Relaxed structures from a DFT study of these cases:
- an O vacancy with added N near the interface of amorphous SiO2 on amorphous InGaZnO4 (model 2)
- an O vacancy near the interface of amorphous SiO2 on amorphous InGaZnO4 (model 2)

They can include metastable forms and reference structures, such as a clean host or a free molecule. Learned potentials proposed many of the starting structures, and made any amorphous part.

A periodic cell (Ga20In20NO149Si35Zn20, charge +2, net moment 1 μB), relaxed in r2SCAN:
245
Lattice="11 0 0 0 11 0 0 0 26.7144" pbc="T T T"
O 3.482 9.005 0.096
In 10.981 9.035 0.097
O 6.957 1.488 0.159
Zn 9.008 1.132 0.27
In 8.505 5.787 0.384
O 6.949 9.513 0.534
O 7.247 4.013 0.564
Zn 10.75 3.434 0.686
O 6.714 6.907 0.725
Zn 5.895 0.143 0.925
O 9.724 10.493 1.019
Ga 2.535 10.486 1.096
Zn 2.626 7.525 1.237
O 9.588 7.707 1.152
O 3.951 6.229 1.676
O 4.253 10.949 1.748
O 9.49 2.362 1.798
Zn 2.375 2.503 1.802
O 1.411 9.145 1.802
O 1.637 0.804 2.142
O 1.026 4.009 2.053
O 9.155 5.266 2.261
In 8.403 9.233 2.271
Zn 10.561 0.696 2.49
Zn 10.641 6.647 2.466
In 5.687 6.615 2.64
In 7.897 3.385 2.689
O 3.607 3.342 2.923
O 1.465 6.825 2.914
In 2.818 5.221 3.198
O 6.592 1.952 3.383
O 7.46 7.606 3.411
Ga 4.58 10.221 3.457
O 8.945 10.788 3.548
O 6.409 10.144 3.618
O 6.752 5.038 3.667
Ga 1.645 8.569 3.661
O 3.544 8.713 3.667
In 0.062 3.603 3.862
Zn 4.812 2.376 4.047
Ga 8.469 5.937 3.977
O 0.163 1.612 4.224
Zn 1.921 0.805 4.324
O 4.423 6.222 4.417
O 3.88 0.589 4.474
Ga 7.358 0.632 4.47
O 9.139 4.04 4.476
O 10.039 6.773 4.466
O 0.929 9.996 4.62
O 1.551 4.638 5.069
Zn 6.91 8.65 5.108
Zn 10.078 0.065 5.179
Ga 5.702 5.113 5.375
Ga 3.725 7.694 5.465
O 1.804 7.75 5.532
O 4.544 3.616 5.601
O 8.65 1.338 5.663
O 5.056 8.998 5.901
O 6.679 6.712 6.077
O 8.329 9.549 6.072
O 6.201 0.918 6.201
O 2.34 1.784 6.248
Ga 2.75 3.605 6.152
In 0.226 6.343 6.185
O 7.018 4.202 6.428
In 4.321 0.05 6.516
In 9.046 3.234 6.49
Ga 1.099 9.47 6.476
O 0.004 10.963 6.933
O 4.024 6.651 7.024
O 9.537 5.307 7.099
O 2.723 9.841 7.241
Zn 7.884 0.382 7.317
Zn 6.159 2.652 7.295
Ga 7.729 5.779 7.332
Ga 0.894 1.478 7.433
O 10.924 3.037 7.441
O 10.873 8.307 7.433
Zn 5.605 7.754 7.478
Ga 9.044 8.823 7.578
O 2.795 4.116 7.902
O 8.038 2.257 8.155
O 1.08 6.094 8.2
O 8.183 7.391 8.34
Ga 2.989 5.966 8.368
O 4.43 0.627 8.567
Zn 0.124 4.456 8.786
O 8.385 10.115 8.774
Zn 3.35 2.513 8.878
O 5.397 3.06 9.011
O 5.436 8.775 9.014
O 1.688 1.424 9.09
O 7.193 5.23 9.072
Ga 0.669 7.822 9.245
In 3.545 9.723 9.18
O 2.586 7.753 9.539
Ga 8.604 2.698 9.841
O 4.17 5.758 9.813
Ga 8.714 6.167 9.819
Ga 5.653 4.644 9.93
O 0.511 9.582 10.03
Zn 9.827 10.568 10.033
O 9.975 1.505 10.144
O 9.496 4.382 10.16
O 10.318 7.08 10.226
In 7.012 8.941 10.325
In 5.261 1.341 10.447
Ga 0.704 1.984 10.52
O 1.042 3.827 10.783
O 3.676 2.646 10.855
O 7.349 2.155 11.111
Ga 3.7 7.092 11.136
O 3.495 10.613 11.057
O 7.879 7.119 11.18
O 6.09 10.629 11.322
O 8.722 9.745 11.526
Ga 2.736 3.935 11.659
In 1.569 10.129 11.746
O 5.896 4.749 11.758
O 5.311 7.886 11.844
Zn 10.574 4.678 11.923
O 0.912 1.117 12.106
O 2.977 5.704 12.235
In 9.654 7.953 12.252
O 2.714 8.285 12.28
In 7.624 0.402 12.46
Zn 6.915 3.398 12.678
O 10.788 6.313 12.841
In 6.685 6.422 12.779
In 4.398 9.662 12.767
Zn 1.461 7.08 13.188
O 0.303 9.075 13.305
O 2.572 3.447 13.43
O 6.175 1.848 13.49
O 8.076 4.751 13.522
O 10.335 3.473 13.602
O 8.159 7.604 13.834
O 2.436 10.511 13.8
O 8.976 0.771 13.865
In 0.949 2.115 13.903
O 5.613 10.488 14.201
In 3.449 5.109 14.269
O 5.264 6.256 14.412
Si 1.13 9.88 14.489
Si 9.17 4.116 14.566
Si 5.614 1.006 14.767
O 0.161 0.1 15
O 2.17 6.539 15.11
Si 9.518 0.024 15.157
O 4.155 1.548 15.244
O 8.952 9.538 15.34
Si 8.165 8.141 15.359
O 8.294 3.07 15.451
O 4.023 8.28 15.63
O 1.643 2.495 15.748
O 9.858 5.048 15.725
Si 5.291 7.271 15.712
O 6.604 8.166 15.816
O 1.425 8.952 15.771
O 6.596 1.183 16.064
Si 3.172 2.439 16.141
Si 2.519 7.813 16.073
O 3.891 4.009 16.16
O 9.189 0.829 16.516
Si 7.979 1.897 16.509
O 8.887 7.279 16.505
Si 9.411 5.865 17.047
O 5.072 6.261 16.965
Si 4.635 4.785 17.435
O 3.178 2.001 17.689
O 2.546 7.6 17.668
O 5.903 3.956 17.922
O 8.251 5.115 17.9
O 7.957 2.471 18.027
O 10.593 6.17 18.12
O 0.749 0.81 18.384
Si 7.404 3.897 18.52
O 3.6 4.87 18.653
Si 2.006 1.818 18.772
Si 2.544 7.968 19.238
O 9.86 9.812 19.216
O 1.341 3.215 19.251
Si 10.839 0.096 19.52
O 2.959 9.493 19.576
Si 10.832 6.567 19.67
O 1.083 7.574 19.799
O 2.846 1.138 19.985
O 7.391 3.986 20.15
O 3.597 7.067 20.056
Si 3.736 5.474 20.152
O 9.872 1.152 20.309
O 9.607 7.439 20.333
O 0.067 5.183 20.516
Si 9.231 9.005 20.503
Si 1.2 4.014 20.648
Si 2.496 10.682 20.578
O 0.892 10.578 20.655
O 5.19 5.252 20.769
O 7.62 9.107 20.808
O 2.596 4.751 21.034
Si 6.456 4.497 21.36
Si 9.34 0.607 21.736
O 7.713 0.589 21.806
O 0.911 2.89 21.786
O 9.712 9.956 21.83
Si 7.107 10.085 22.02
O 5.522 9.993 22.122
O 3.073 10.66 22.07
O 5.93 3.292 22.29
O 7.247 5.6 22.289
O 9.988 1.478 22.922
O 9.057 7.541 23.007
Si 4.365 10.702 23.007
Si 0.408 2.24 23.164
Si 8.387 6.098 23.26
O 4.954 1.139 23.466
O 9.472 4.966 23.5
O 7.648 9.689 23.538
Si 5.339 2.693 23.653
O 1.338 1.214 24.023
Si 8.908 8.819 23.994
O 0.35 3.446 24.228
O 3.961 3.404 24.188
O 0.785 5.994 24.312
O 3.961 9.915 24.351
Si 10.684 4.84 24.57
O 3.051 7.384 24.698
O 6.485 2.986 24.791
O 10.065 9.289 24.917
N 7.86 6.426 24.982
O 7.916 7.787 25.262
Si 3.903 8.63 25.308
Si 1.96 6.38 25.367
O 5.453 8.11 25.386
Si 1.197 1.257 25.657
Si 3.437 3.543 25.717
O 2.692 4.979 25.873
O 10.13 4.825 26.103
O 10.78 1.802 26.225
O 2.372 2.359 26.221
O 1.517 10.777 26.237
Si 6.356 2.965 26.422
Si 6.611 8.164 26.46
O 1.233 7.171 26.576
O 4.742 3.232 26.678

A periodic cell (Ga20In20NO149Si35Zn20, charge +2, net moment 1 μB), relaxed in r2SCAN:
245
Lattice="11 0 0 0 11 0 0 0 26.7144" pbc="T T T"
In 10.976 9.042 0.106
O 6.963 1.514 0.174
O 3.493 9.041 0.164
Zn 9.006 1.165 0.265
In 8.478 5.919 0.292
Zn 10.7 3.523 0.631
O 7.243 4.033 0.587
O 6.674 6.934 0.761
O 6.828 9.532 0.794
Zn 5.865 0.197 0.936
O 9.706 10.534 1.044
Ga 2.529 10.514 1.127
Zn 2.631 7.55 1.25
O 9.637 7.763 1.266
Zn 2.345 2.545 1.736
O 3.926 6.224 1.693
O 4.226 0.039 1.791
O 9.514 2.411 1.81
O 1.4 9.178 1.831
O 1.004 4.06 2.018
O 1.625 0.842 2.196
O 9.117 5.31 2.202
In 8.409 9.251 2.294
Zn 10.569 0.738 2.46
Zn 10.661 6.631 2.461
In 7.876 3.43 2.628
In 5.682 6.638 2.614
O 3.5 3.312 3.006
O 1.466 6.847 2.954
In 2.8 5.234 3.193
O 6.597 1.996 3.411
O 7.449 7.63 3.454
Ga 4.566 10.252 3.459
O 8.93 10.833 3.581
O 6.735 5.061 3.663
Ga 1.618 8.6 3.663
O 3.521 8.754 3.703
O 6.38 10.166 3.717
In 0.032 3.615 3.799
Ga 8.461 5.969 3.922
Zn 4.802 2.388 4.035
Zn 1.916 0.858 4.304
O 0.131 1.638 4.257
O 4.411 6.238 4.421
O 3.871 0.605 4.507
Ga 7.335 0.652 4.474
O 9.126 4.054 4.453
O 10.03 6.765 4.476
O 0.88 10.021 4.639
O 1.516 4.648 5.078
Zn 6.883 8.658 5.128
Zn 10.093 0.071 5.155
Ga 5.703 5.132 5.351
Ga 3.704 7.703 5.458
O 4.56 3.62 5.63
O 1.782 7.784 5.551
O 8.66 1.309 5.705
O 5.029 8.999 5.948
Ga 2.74 3.62 6.125
O 6.643 6.719 6.114
O 8.303 9.554 6.105
O 6.208 0.936 6.213
O 2.314 1.807 6.24
In 0.226 6.331 6.161
O 7.028 4.212 6.412
In 4.324 0.033 6.514
In 9.032 3.26 6.457
Ga 1.079 9.47 6.486
O 10.969 10.974 6.93
O 3.979 6.655 7.025
O 9.529 5.312 7.133
Zn 6.115 2.679 7.238
Zn 7.874 0.362 7.331
Ga 7.717 5.788 7.334
O 2.685 9.887 7.262
Ga 0.874 1.491 7.411
O 10.864 3.018 7.468
Zn 5.563 7.737 7.495
O 10.856 8.312 7.45
Ga 9.03 8.815 7.595
O 2.788 4.099 7.893
O 7.967 2.262 8.143
O 1.063 6.083 8.189
Ga 2.963 5.95 8.362
O 8.164 7.39 8.367
O 4.422 0.635 8.567
Zn 3.353 2.489 8.842
Zn 0.057 4.477 8.76
O 8.362 10.11 8.792
O 5.376 3.064 8.982
O 5.408 8.769 9.025
O 1.684 1.438 9.068
O 7.174 5.215 9.068
Ga 0.651 7.81 9.241
In 3.52 9.713 9.178
O 2.566 7.743 9.537
Ga 8.576 2.681 9.832
O 4.146 5.74 9.809
Ga 8.7 6.148 9.823
Ga 5.639 4.647 9.933
O 0.492 9.574 10.024
O 9.954 1.492 10.108
Zn 9.804 10.552 10.055
O 9.467 4.359 10.168
O 10.312 7.051 10.227
In 7 8.906 10.321
In 5.257 1.304 10.452
Ga 0.677 1.984 10.492
O 3.702 2.672 10.804
O 1.027 3.818 10.77
O 3.486 10.618 11.049
O 7.319 2.122 11.094
Ga 3.686 7.079 11.128
O 7.868 7.093 11.183
O 6.074 10.591 11.313
O 8.703 9.715 11.531
Ga 2.717 3.937 11.626
In 1.557 10.117 11.733
O 5.889 4.722 11.754
O 5.3 7.859 11.837
Zn 10.557 4.656 11.925
O 0.899 1.107 12.07
O 2.96 5.691 12.227
In 9.644 7.932 12.257
O 2.704 8.275 12.265
In 7.582 0.355 12.482
Zn 6.92 3.373 12.676
O 10.789 6.296 12.831
In 6.678 6.394 12.78
In 4.381 9.632 12.761
Zn 1.46 7.063 13.191
O 0.303 9.055 13.286
O 2.59 3.4 13.382
O 6.141 1.833 13.468
O 8.083 4.727 13.507
O 10.343 3.467 13.599
O 8.986 0.735 13.828
O 8.159 7.561 13.828
O 2.433 10.498 13.778
In 0.944 2.09 13.875
O 5.622 10.47 14.164
In 3.441 5.066 14.257
O 5.255 6.22 14.392
Si 1.132 9.857 14.472
Si 9.171 4.098 14.568
Si 5.594 0.985 14.751
O 0.164 0.078 14.973
O 2.166 6.509 15.087
Si 9.521 10.986 15.126
O 4.134 1.504 15.235
O 8.961 9.496 15.301
O 8.291 3.025 15.409
Si 8.16 8.107 15.352
O 4.019 8.248 15.596
O 1.633 2.494 15.709
O 9.839 5.023 15.742
Si 5.286 7.239 15.693
O 1.427 8.923 15.744
O 6.592 8.144 15.785
O 6.592 1.147 16.029
Si 3.153 2.407 16.13
O 3.88 3.973 16.128
Si 2.518 7.782 16.057
O 9.185 0.784 16.48
Si 7.98 1.853 16.473
O 8.862 7.247 16.508
O 5.071 6.222 16.938
Si 9.385 5.84 17.074
Si 4.63 4.745 17.408
O 2.551 7.572 17.644
O 3.142 1.966 17.67
O 5.892 3.892 17.86
O 8.217 5.069 17.893
O 7.962 2.418 17.982
O 10.538 6.168 18.164
O 0.737 0.776 18.418
Si 7.384 3.826 18.486
O 3.587 4.837 18.613
Si 1.998 1.78 18.788
Si 2.562 7.943 19.22
O 1.35 3.183 19.267
O 9.865 9.779 19.283
O 2.987 9.467 19.542
Si 10.849 0.061 19.583
Si 10.837 6.556 19.715
O 1.107 7.544 19.781
O 2.879 1.109 19.974
O 3.627 7.037 20.014
O 7.356 3.833 20.103
Si 3.751 5.444 20.114
O 9.907 1.14 20.371
O 0.093 5.159 20.524
O 9.664 7.426 20.455
Si 9.274 8.996 20.616
Si 2.548 10.648 20.572
Si 1.223 3.994 20.66
O 5.216 5.196 20.679
O 0.948 10.544 20.673
O 2.625 4.735 21.017
O 7.677 9.059 20.979
Si 6.459 4.426 21.301
Si 9.384 0.594 21.811
O 0.96 2.889 21.816
O 7.76 0.555 21.925
O 9.795 9.976 21.867
O 3.177 10.607 22.038
O 7.327 5.531 22.116
Si 7.208 10.036 22.217
O 5.9 3.289 22.294
O 5.616 9.922 22.316
O 10.027 1.511 22.972
Si 4.402 10.674 23.061
Si 0.446 2.267 23.202
Si 8.331 5.948 23.262
O 8.877 7.45 23.292
O 9.591 4.963 23.373
O 4.949 1.139 23.489
Si 5.329 2.689 23.663
O 7.777 9.712 23.723
O 1.378 1.238 24.061
O 3.954 3.402 24.211
O 0.421 3.481 24.266
O 0.86 6.031 24.304
Si 8.844 8.688 24.369
O 3.896 9.958 24.413
Si 10.733 4.893 24.518
O 6.477 2.994 24.8
O 3.133 7.392 24.789
N 7.631 5.683 24.886
O 10.24 9.206 24.901
Si 1.999 6.403 25.399
O 5.522 8.259 25.443
Si 3.95 8.674 25.377
Si 1.199 1.283 25.684
Si 3.445 3.56 25.738
O 8.088 8.034 25.699
O 2.708 4.99 25.909
O 10.123 4.915 26.044
O 10.778 1.839 26.239
O 2.376 2.383 26.277
O 1.514 10.82 26.294
Si 6.362 2.992 26.431
Si 6.693 8.249 26.52
O 1.25 7.166 26.613
O 4.747 3.243 26.703

A periodic cell (Ga20In20NO149Si35Zn20, charge +4, net moment 1 μB), relaxed in r2SCAN:
245
Lattice="11 0 0 0 11 0 0 0 26.7144" pbc="T T T"
O 4.748 3.234 0.006
In 0.01 9.028 0.105
O 6.982 1.518 0.194
O 3.508 9.033 0.166
Zn 9.017 1.193 0.261
In 8.471 5.908 0.266
Zn 10.715 3.529 0.611
O 7.246 4.032 0.591
O 6.681 6.938 0.777
O 6.835 9.532 0.793
Zn 5.856 0.19 0.889
Ga 2.547 10.497 1.115
O 9.73 10.564 1.087
Zn 2.652 7.534 1.237
O 9.654 7.789 1.278
Zn 2.337 2.532 1.712
O 3.925 6.193 1.704
O 4.235 0.038 1.794
O 9.55 2.416 1.846
O 1.424 9.168 1.836
O 1.017 4.056 2.01
O 1.614 0.827 2.205
O 9.122 5.325 2.195
In 8.389 9.215 2.288
Zn 10.558 0.695 2.506
Zn 10.668 6.635 2.456
In 7.881 3.437 2.611
In 5.684 6.614 2.612
O 1.469 6.84 2.967
O 3.426 3.261 3.077
In 2.781 5.214 3.18
O 6.601 2.012 3.418
Ga 4.598 10.236 3.449
O 7.443 7.621 3.468
O 9.003 10.798 3.553
O 6.749 5.055 3.676
Ga 1.649 8.589 3.658
O 3.559 8.729 3.705
O 6.422 10.175 3.74
In 0.019 3.573 3.761
Ga 8.474 5.966 3.917
Zn 4.799 2.368 4.019
O 0.112 1.578 4.222
Zn 1.924 0.825 4.316
O 9.137 4.046 4.449
O 4.422 6.2 4.433
O 3.884 0.579 4.504
Ga 7.317 0.684 4.493
O 10.031 6.767 4.494
O 0.918 9.995 4.652
O 1.496 4.623 5.077
Zn 6.913 8.642 5.141
Zn 10.041 10.955 5.226
Ga 5.726 5.128 5.36
Ga 3.728 7.672 5.452
O 1.81 7.758 5.572
O 8.647 1.288 5.698
O 4.591 3.581 5.657
O 5.052 8.971 5.954
Ga 2.744 3.594 6.082
In 0.248 6.305 6.146
O 8.397 9.53 6.068
O 6.194 0.92 6.223
O 2.278 1.79 6.204
O 6.677 6.732 6.155
In 9.015 3.233 6.432
O 7.041 4.225 6.431
Ga 1.12 9.435 6.486
In 4.34 10.992 6.5
O 10.981 10.923 6.95
O 3.994 6.624 7.034
Zn 6.065 2.69 7.184
O 9.562 5.271 7.153
Zn 7.841 0.376 7.341
O 2.707 9.893 7.278
Ga 0.863 1.46 7.398
Ga 7.758 5.791 7.353
O 10.822 2.959 7.483
Zn 5.554 7.718 7.506
O 10.905 8.295 7.496
Ga 9.089 8.826 7.599
O 2.784 4.058 7.859
O 7.899 2.276 8.151
O 1.072 6.071 8.227
Ga 2.962 5.898 8.34
O 8.303 7.369 8.411
O 4.433 0.67 8.561
Zn 0.013 4.468 8.7
Zn 3.348 2.451 8.794
O 8.354 10.108 8.772
O 5.378 3.09 8.977
O 5.421 8.781 9.018
O 1.687 1.41 9.057
O 7.141 5.277 9.086
In 3.541 9.736 9.187
Ga 0.692 7.807 9.266
O 2.586 7.785 9.55
Ga 8.528 2.675 9.831
O 4.09 5.711 9.829
Ga 5.623 4.677 9.95
Ga 8.688 6.141 9.879
Zn 9.781 10.585 10.047
O 9.932 1.516 10.087
O 0.434 9.547 10.081
O 9.424 4.358 10.174
In 6.993 8.93 10.325
O 10.377 7.017 10.353
In 5.242 1.294 10.47
Ga 0.664 1.988 10.454
O 3.749 2.767 10.739
O 1.013 3.818 10.735
O 3.495 10.678 11.047
O 7.275 2.128 11.096
Ga 3.689 7.103 11.118
O 7.894 7.141 11.212
O 6.059 10.588 11.33
O 8.672 9.783 11.533
Ga 2.7 4.003 11.575
In 1.567 10.146 11.723
O 5.886 4.753 11.759
O 5.31 7.866 11.828
Zn 10.487 4.511 11.901
O 0.875 1.119 12.039
O 2.919 5.74 12.233
O 2.729 8.329 12.243
In 9.592 8.064 12.307
In 7.525 0.382 12.534
O 10.852 6.323 12.52
Zn 6.903 3.393 12.683
In 6.681 6.407 12.796
In 4.394 9.653 12.766
Zn 1.511 7.114 13.179
O 2.617 3.393 13.309
O 0.319 8.979 13.312
O 6.095 1.876 13.473
O 8.121 4.726 13.457
O 10.386 3.519 13.615
O 8.991 0.791 13.803
In 0.976 2.078 13.849
O 2.396 10.521 13.757
O 8.225 7.504 13.858
O 5.642 10.509 14.155
In 3.43 5.047 14.261
O 5.246 6.203 14.379
Si 1.12 9.859 14.482
Si 9.174 4.119 14.574
Si 5.573 1.021 14.768
O 0.142 0.081 14.939
O 2.13 6.532 15.034
Si 9.498 0.022 15.105
O 4.101 1.502 15.241
O 8.918 9.531 15.215
O 8.307 3.042 15.403
Si 8.165 8.121 15.366
O 4.008 8.232 15.563
O 1.632 2.562 15.664
O 9.811 5.106 15.707
Si 5.277 7.226 15.682
O 6.585 8.135 15.732
O 1.434 8.943 15.754
O 6.58 1.197 16.029
Si 3.135 2.422 16.142
O 3.875 3.98 16.128
Si 2.51 7.782 16.053
O 9.166 0.793 16.467
Si 7.978 1.881 16.484
O 8.881 7.32 16.546
O 5.069 6.222 16.929
Si 9.373 5.881 17.084
Si 4.628 4.748 17.42
O 2.55 7.55 17.628
O 3.094 1.966 17.665
O 5.889 3.887 17.853
O 8.183 5.102 17.852
O 7.983 2.453 17.982
O 10.529 6.158 18.173
O 0.708 0.779 18.425
Si 7.382 3.854 18.488
O 3.582 4.836 18.617
Si 1.968 1.778 18.807
Si 2.557 7.939 19.212
O 1.334 3.187 19.278
O 9.844 9.777 19.294
O 2.976 9.466 19.52
Si 10.831 0.056 19.597
Si 10.831 6.555 19.727
O 1.1 7.543 19.766
O 2.864 1.102 19.974
O 3.622 7.037 20.005
O 7.364 3.869 20.099
Si 3.744 5.445 20.122
O 9.898 1.135 20.393
O 0.086 5.162 20.539
O 9.658 7.422 20.465
Si 9.264 8.991 20.63
Si 2.539 10.636 20.567
Si 1.215 3.997 20.673
O 5.21 5.199 20.683
O 0.939 10.53 20.672
O 2.619 4.736 21.024
O 7.669 9.047 20.998
Si 6.463 4.448 21.305
Si 9.376 0.586 21.831
O 0.955 2.892 21.83
O 7.753 0.546 21.95
O 9.788 9.967 21.885
O 3.167 10.591 22.034
O 7.331 5.562 22.109
Si 7.196 10.027 22.229
O 5.92 3.306 22.303
O 5.606 9.91 22.325
O 10.025 1.5 22.994
Si 4.393 10.673 23.054
Si 0.441 2.261 23.209
Si 8.342 5.957 23.255
O 8.919 7.449 23.319
O 9.588 4.953 23.374
O 4.94 1.142 23.473
Si 5.333 2.687 23.655
O 7.757 9.695 23.741
O 1.381 1.234 24.069
O 3.961 3.399 24.22
O 0.417 3.469 24.286
O 0.861 6.025 24.307
Si 8.842 8.694 24.381
O 3.894 9.966 24.421
Si 10.733 4.886 24.514
O 6.477 2.978 24.807
O 3.136 7.387 24.795
N 7.627 5.681 24.873
O 10.214 9.26 24.943
Si 2.003 6.393 25.395
O 5.526 8.254 25.444
Si 3.955 8.672 25.366
Si 1.201 1.275 25.686
Si 3.451 3.554 25.741
O 8.098 8.018 25.715
O 2.708 4.981 25.922
O 10.126 4.918 26.047
O 10.784 1.831 26.259
O 2.381 2.373 26.296
O 1.51 10.811 26.306
Si 6.363 2.988 26.43
Si 6.696 8.242 26.518
O 1.257 7.159 26.619

A periodic cell (Ga20In20NO149Si35Zn20, charge +3), relaxed in r2SCAN:
245
Lattice="11 0 0 0 11 0 0 0 26.7144" pbc="T T T"
O 3.458 9.015 0.114
In 10.967 9.04 0.093
O 6.941 1.49 0.164
Zn 8.989 1.145 0.251
In 8.501 5.777 0.303
O 6.928 9.503 0.54
O 7.225 4.003 0.581
Zn 10.764 3.431 0.664
Zn 5.852 0.102 0.809
O 6.719 6.927 0.767
Ga 2.527 10.488 1.096
O 9.707 10.519 1.054
Zn 2.616 7.528 1.225
O 9.592 7.739 1.177
Zn 2.398 2.515 1.736
O 3.931 6.225 1.682
O 4.249 10.976 1.738
O 9.51 2.369 1.81
O 1.393 9.163 1.819
O 1.042 4.015 2.044
O 1.649 0.82 2.177
O 9.137 5.284 2.224
In 8.381 9.224 2.249
Zn 10.644 6.647 2.422
Zn 10.569 0.708 2.465
In 7.892 3.402 2.643
In 5.689 6.607 2.612
O 1.455 6.833 2.926
O 3.554 3.312 2.984
In 2.8 5.218 3.176
O 6.618 1.983 3.432
O 7.455 7.614 3.436
Ga 4.582 10.233 3.428
O 6.407 10.14 3.646
O 8.952 10.781 3.578
O 6.753 5.045 3.665
Ga 1.628 8.581 3.653
O 3.53 8.738 3.687
In 0.054 3.597 3.821
Ga 8.475 5.952 3.931
Zn 4.824 2.376 4.04
O 0.145 1.605 4.231
Zn 1.934 0.834 4.3
O 4.421 6.217 4.415
O 3.892 0.585 4.483
Ga 7.357 0.624 4.461
O 9.145 4.036 4.461
O 10.039 6.767 4.464
O 0.897 10.005 4.635
O 1.537 4.641 5.071
Zn 6.904 8.639 5.111
Zn 10.104 0.038 5.161
Ga 5.718 5.12 5.354
Ga 3.721 7.69 5.445
O 1.797 7.77 5.539
O 4.579 3.605 5.636
O 8.677 1.287 5.695
O 5.054 8.99 5.919
Ga 2.759 3.615 6.121
O 6.663 6.712 6.109
O 8.321 9.541 6.098
O 6.224 0.914 6.203
O 2.326 1.8 6.215
In 0.234 6.33 6.157
O 7.042 4.205 6.415
In 4.342 0.021 6.504
In 9.039 3.24 6.459
Ga 1.104 9.458 6.481
O 10.998 10.97 6.923
O 3.995 6.659 7.025
O 9.547 5.301 7.126
Zn 6.126 2.668 7.238
Zn 7.89 0.359 7.327
Ga 7.736 5.78 7.335
O 2.712 9.876 7.255
Ga 0.895 1.492 7.404
O 10.882 3.016 7.451
Zn 5.58 7.741 7.486
O 10.877 8.313 7.451
Ga 9.05 8.81 7.598
O 2.792 4.1 7.887
O 7.976 2.252 8.144
O 1.075 6.088 8.193
Ga 2.975 5.955 8.362
O 8.192 7.379 8.366
O 4.436 0.643 8.564
Zn 0.058 4.48 8.744
O 8.379 10.109 8.786
Zn 3.375 2.506 8.85
O 5.368 3.078 8.973
O 5.431 8.788 9.008
O 1.709 1.456 9.062
O 7.183 5.218 9.07
Ga 0.668 7.819 9.25
In 3.537 9.721 9.183
O 2.579 7.756 9.543
Ga 8.586 2.683 9.833
O 4.147 5.745 9.816
Ga 8.704 6.151 9.835
Ga 5.645 4.658 9.934
O 0.495 9.58 10.039
O 9.978 1.504 10.095
Zn 9.809 10.567 10.058
O 9.479 4.365 10.164
O 10.321 7.063 10.237
In 6.994 8.919 10.341
In 5.272 1.318 10.457
Ga 0.7 1.996 10.493
O 3.709 2.679 10.815
O 1.046 3.829 10.776
O 7.326 2.132 11.092
Ga 3.698 7.09 11.139
O 3.495 10.623 11.054
O 7.881 7.11 11.19
O 6.079 10.607 11.328
O 8.705 9.742 11.534
Ga 2.735 3.956 11.638
In 1.566 10.133 11.744
O 5.901 4.742 11.752
O 5.314 7.881 11.838
Zn 10.564 4.636 11.927
O 0.909 1.123 12.075
O 2.974 5.71 12.246
In 9.647 7.968 12.264
O 2.72 8.293 12.275
In 7.577 0.371 12.513
Zn 6.934 3.393 12.672
O 10.829 6.318 12.766
In 6.692 6.409 12.794
In 4.393 9.656 12.784
Zn 1.483 7.09 13.217
O 0.316 9.054 13.305
O 2.612 3.417 13.393
O 6.158 1.867 13.484
O 8.107 4.742 13.491
O 10.363 3.486 13.607
O 8.995 0.784 13.836
O 8.189 7.578 13.837
O 2.433 10.518 13.785
In 0.967 2.102 13.888
O 5.651 10.508 14.174
In 3.456 5.081 14.284
O 5.269 6.241 14.401
Si 1.134 9.879 14.489
Si 9.183 4.121 14.571
Si 5.616 1.024 14.774
O 0.166 0.104 14.978
Si 9.518 0.036 15.141
O 2.175 6.539 15.093
O 4.148 1.531 15.243
O 8.947 9.549 15.294
O 8.306 3.072 15.439
Si 8.177 8.142 15.359
O 4.031 8.272 15.596
O 1.661 2.537 15.715
O 9.855 5.079 15.712
Si 5.298 7.262 15.702
O 6.608 8.163 15.782
O 1.438 8.95 15.761
O 6.604 1.202 16.057
Si 3.179 2.437 16.149
Si 2.532 7.81 16.073
O 3.91 4 16.16
O 9.192 0.834 16.498
Si 7.989 1.911 16.517
O 8.901 7.301 16.513
O 5.079 6.255 16.95
Si 9.417 5.88 17.059
Si 4.652 4.782 17.445
O 3.164 1.985 17.682
O 2.572 7.598 17.658
O 5.921 3.952 17.917
O 8.25 5.122 17.887
O 7.978 2.484 18.027
O 10.598 6.174 18.127
O 0.749 0.81 18.389
Si 7.418 3.905 18.537
O 3.614 4.871 18.653
Si 2.005 1.811 18.788
Si 2.562 7.968 19.238
O 9.862 9.81 19.217
O 1.359 3.219 19.252
Si 10.842 0.09 19.532
O 2.977 9.494 19.562
Si 10.842 6.573 19.684
O 1.099 7.575 19.784
O 2.861 1.134 19.988
O 3.616 7.067 20.048
O 7.407 3.995 20.159
Si 3.759 5.475 20.159
O 9.884 1.159 20.313
O 9.627 7.444 20.349
O 0.089 5.186 20.516
Si 9.241 9.009 20.521
O 0.911 10.571 20.65
Si 2.513 10.675 20.579
Si 1.22 4.018 20.652
O 5.217 5.258 20.757
O 7.633 9.1 20.839
O 2.619 4.751 21.037
Si 6.478 4.513 21.381
Si 9.348 0.609 21.741
O 7.722 0.587 21.824
O 0.936 2.888 21.784
O 9.734 9.974 21.816
Si 7.133 10.077 22.058
O 3.093 10.642 22.069
O 5.545 9.98 22.166
O 5.92 3.297 22.286
O 7.257 5.595 22.32
O 10.001 1.488 22.924
Si 4.376 10.697 23.019
O 9.038 7.527 23.078
Si 0.42 2.244 23.158
Si 8.351 6.086 23.369
O 4.946 1.145 23.474
O 9.448 4.93 23.521
Si 5.33 2.699 23.645
O 7.678 9.705 23.577
O 1.347 1.212 24.026
Si 8.866 8.771 24.102
O 0.38 3.447 24.229
O 3.947 3.405 24.189
O 0.763 6.002 24.315
O 3.954 9.935 24.379
Si 10.676 4.829 24.563
O 3.01 7.408 24.712
O 6.465 2.992 24.798
O 10.064 9.313 24.95
N 7.828 6.38 25.038
O 7.915 7.831 25.33
Si 3.883 8.637 25.318
Si 1.931 6.387 25.368
O 5.414 8.097 25.418
Si 1.184 1.26 25.65
Si 3.422 3.556 25.709
O 2.678 4.99 25.878
O 10.176 4.799 26.119
O 10.763 1.79 26.226
O 2.354 2.37 26.243
O 1.502 10.791 26.261
Si 6.333 2.967 26.421
Si 6.616 8.143 26.441
O 1.212 7.166 26.598
O 4.718 3.234 26.689
